Relaxed structures from a DFT study of a free-standing (001) film of 3 cation layers cut from monoclinic (P21/c) HfO2; bare

They can include metastable forms, forms that only their symmetry keeps from distorting, and reference structures, such as a clean host or a free molecule. Many lattices were held, and may come from another functional. Learned potentials proposed many of the starting structures, and made any amorphous part.

A film (6 Hf and 12 O atoms), relaxed in r2SCAN+rVV10:
18
Lattice="5.0868 0 0 0 5.1829 0 0 0 21.4" pbc="T T F"
O 4.028 1.505 6.995
O 1.24 4.162 7.329
Hf 2.809 0.223 7.902
Hf 0.073 2.765 8.144
O 1.574 1.537 8.651
O 3.566 3.836 9.039
O 3.94 1.167 9.55
O 0.813 3.539 10.071
Hf 2.482 2.369 10.423
Hf 4.745 4.984 10.9
O 1.248 1.002 11.242
O 3.081 3.905 11.766
O 3.682 1.357 12.101
O 0.333 4.306 12.842
Hf 2.035 0.331 13.094
Hf 3.847 3.02 13.453
O 2.081 2.05 13.994
O 3.11 4.514 14.405

A film (6 Hf and 12 O atoms), relaxed in r2SCAN+rVV10:
18
Lattice="5.0868 0 0 0 5.1829 0 0 0 21.2" pbc="T T F"
O 4.173 1.562 7.012
O 1.627 4.154 7.016
Hf 2.941 0.295 7.88
Hf 0.396 2.886 7.884
O 1.486 1.406 8.715
O 4.023 3.995 8.719
O 3.764 1.113 9.741
O 1.213 3.7 9.747
Hf 2.33 2.214 10.598
Hf 4.87 4.806 10.602
O 0.9 1.109 11.454
O 3.435 3.705 11.459
O 3.175 1.406 12.483
O 0.625 4 12.487
Hf 1.714 0.298 13.318
Hf 4.255 2.89 13.321
O 0.483 1.566 14.185
O 3.023 4.157 14.188
